Relaxed structures: Ti5In3

In Ti5In3, one In atom in 12 was replaced by Mg or Ga. All runs used one cell of 32 atoms, in which the atoms and the lattice relaxed.

Ti5In3 (P63/mcm), relaxed in r2SCAN+D3(BJ)-ATM:
{"group": "P6_3/mcm", "cell": {"a": 8.026, "c": 5.416}, "sites": [["In", "6g", 0, 0.3961, 0.75], ["Ti", "4d", "1/3", "2/3", 0], ["Ti", "6g", 0, 0.2269, 0.25]]}

Ti5In3 (P63/mcm), relaxed in HSE06:
{"group": "P6_3/mcm", "cell": {"a": 8.033, "c": 5.428}, "sites": [["In", "6g", 0, 0.3957, 0.75], ["Ti", "4d", "1/3", "2/3", 0], ["Ti", "6g", 0, 0.2242, 0.25]]}

Mg substituting for In in Ti5In3 (P63/mcm), 1 in 12, relaxed in r2SCAN:
{"group": "Amm2", "cell": {"a": 10.842, "b": 14.0, "c": 8.052}, "sites": [["In", "2a", 0, 0, 0.6072], ["In", "4c", 0.2558, 0, 0.3992], ["In", "4d", 0, 0.1988, 0.1987], ["In", "4e", 0.5, 0.1971, 0.1962], ["In", "8f", 0.249, 0.1977, 0.8027], ["Mg", "2b", 0.5, 0, 0.5911], ["Ti", "2a", 0, 0, 0.2332], ["Ti", "2b", 0.5, 0, 0.2098], ["Ti", "4c", 0.2529, 0, 0.7802], ["Ti", "4d", 0, 0.1126, 0.8901], ["Ti", "4e", 0.5, 0.1105, 0.8788], ["Ti", "8f", 0.1247, 0.1655, 0.4999], ["Ti", "8f", 0.2484, 0.1135, 0.1152], ["Ti", "8f", 0.3745, 0.1681, 0.5003]]}

Mg substituting for In in Ti5In3 (P63/mcm), 1 in 12, relaxed in PBEsol:
{"group": "Amm2", "cell": {"a": 10.646, "b": 13.936, "c": 8.011}, "sites": [["In", "2a", 0, 0, 0.6078], ["In", "4c", 0.2571, 0, 0.3987], ["In", "4d", 0, 0.199, 0.1986], ["In", "4e", 0.5, 0.197, 0.1968], ["In", "8f", 0.2487, 0.1976, 0.8027], ["Mg", "2b", 0.5, 0, 0.5915], ["Ti", "2a", 0, 0, 0.235], ["Ti", "2b", 0.5, 0, 0.2028], ["Ti", "4c", 0.2528, 0, 0.7813], ["Ti", "4d", 0, 0.1118, 0.8909], ["Ti", "4e", 0.5, 0.112, 0.8803], ["Ti", "8f", 0.1252, 0.1652, 0.4997], ["Ti", "8f", 0.2487, 0.1132, 0.1145], ["Ti", "8f", 0.3746, 0.1685, 0.5005]]}

Mg substituting for In in Ti5In3 (P63/mcm), 1 in 12, relaxed in HSE06:
{"group": "Amm2", "cell": {"a": 10.832, "b": 13.957, "c": 8.021}, "sites": [["In", "2a", 0, 0, 0.6079], ["In", "4c", 0.254, 0, 0.3988], ["In", "4d", 0, 0.1983, 0.199], ["In", "4e", 0.5, 0.1969, 0.1952], ["In", "8f", 0.2492, 0.1975, 0.8031], ["Mg", "2b", 0.5, 0, 0.5899], ["Ti", "2a", 0, 0, 0.228], ["Ti", "2b", 0.5, 0, 0.21], ["Ti", "4c", 0.2538, 0, 0.7844], ["Ti", "4d", 0, 0.1119, 0.8918], ["Ti", "4e", 0.5, 0.1076, 0.8763], ["Ti", "8f", 0.1233, 0.1657, 0.5008], ["Ti", "8f", 0.2479, 0.1125, 0.1144], ["Ti", "8f", 0.3732, 0.1678, 0.5001]]}

Ga substituting for In in Ti5In3 (P63/mcm), 1 in 12, relaxed in r2SCAN:
{"group": "Amm2", "cell": {"a": 10.867, "b": 13.899, "c": 8.013}, "sites": [["Ga", "2b", 0.5, 0, 0.6064], ["In", "2a", 0, 0, 0.6053], ["In", "4c", 0.2457, 0, 0.3944], ["In", "4d", 0, 0.1979, 0.201], ["In", "4e", 0.5, 0.197, 0.1917], ["In", "8f", 0.2537, 0.1999, 0.8034], ["Ti", "2a", 0, 0, 0.2273], ["Ti", "2b", 0.5, 0, 0.2451], ["Ti", "4c", 0.2572, 0, 0.7672], ["Ti", "4d", 0, 0.1151, 0.8879], ["Ti", "4e", 0.5, 0.1089, 0.8743], ["Ti", "8f", 0.1262, 0.1676, 0.503], ["Ti", "8f", 0.2494, 0.1131, 0.1124], ["Ti", "8f", 0.3789, 0.159, 0.5019]]}

Ga substituting for In in Ti5In3 (P63/mcm), 1 in 12, relaxed in PBEsol:
{"group": "Amm2", "cell": {"a": 10.721, "b": 13.806, "c": 7.96}, "sites": [["Ga", "2b", 0.5, 0, 0.6062], ["In", "2a", 0, 0, 0.605], ["In", "4c", 0.2462, 0, 0.3947], ["In", "4d", 0, 0.1981, 0.201], ["In", "4e", 0.5, 0.1969, 0.192], ["In", "8f", 0.2537, 0.2, 0.8033], ["Ti", "2a", 0, 0, 0.2266], ["Ti", "2b", 0.5, 0, 0.2449], ["Ti", "4c", 0.2572, 0, 0.7675], ["Ti", "4d", 0, 0.1148, 0.8881], ["Ti", "4e", 0.5, 0.1085, 0.8751], ["Ti", "8f", 0.1264, 0.1675, 0.503], ["Ti", "8f", 0.2494, 0.1126, 0.1119], ["Ti", "8f", 0.3792, 0.1595, 0.5019]]}

Ga substituting for In in Ti5In3 (P63/mcm), 1 in 12, relaxed in r2SCAN+D3(BJ)-ATM:
{"group": "Amm2", "cell": {"a": 10.815, "b": 13.845, "c": 7.982}, "sites": [["Ga", "2b", 0.5, 0, 0.6063], ["In", "2a", 0, 0, 0.6052], ["In", "4c", 0.246, 0, 0.3945], ["In", "4d", 0, 0.198, 0.2011], ["In", "4e", 0.5, 0.197, 0.1919], ["In", "8f", 0.2537, 0.2, 0.8033], ["Ti", "2a", 0, 0, 0.227], ["Ti", "2b", 0.5, 0, 0.2437], ["Ti", "4c", 0.2569, 0, 0.7678], ["Ti", "4d", 0, 0.1148, 0.8882], ["Ti", "4e", 0.5, 0.1088, 0.8749], ["Ti", "8f", 0.1263, 0.1675, 0.503], ["Ti", "8f", 0.2495, 0.1129, 0.1122], ["Ti", "8f", 0.379, 0.1592, 0.5018]]}

Ga substituting for In in Ti5In3 (P63/mcm), 1 in 12, relaxed in HSE06:
{"group": "Amm2", "cell": {"a": 10.839, "b": 13.87, "c": 7.983}, "sites": [["Ga", "2b", 0.5, 0, 0.6051], ["In", "2a", 0, 0, 0.6051], ["In", "4c", 0.2459, 0, 0.3946], ["In", "4d", 0, 0.198, 0.2009], ["In", "4e", 0.5, 0.1966, 0.1909], ["In", "8f", 0.2537, 0.1997, 0.8036], ["Ti", "2a", 0, 0, 0.2252], ["Ti", "2b", 0.5, 0, 0.2402], ["Ti", "4c", 0.2562, 0, 0.7722], ["Ti", "4d", 0, 0.1134, 0.8895], ["Ti", "4e", 0.5, 0.1066, 0.875], ["Ti", "8f", 0.1271, 0.1673, 0.5032], ["Ti", "8f", 0.2495, 0.112, 0.1115], ["Ti", "8f", 0.3795, 0.1594, 0.5012]]}
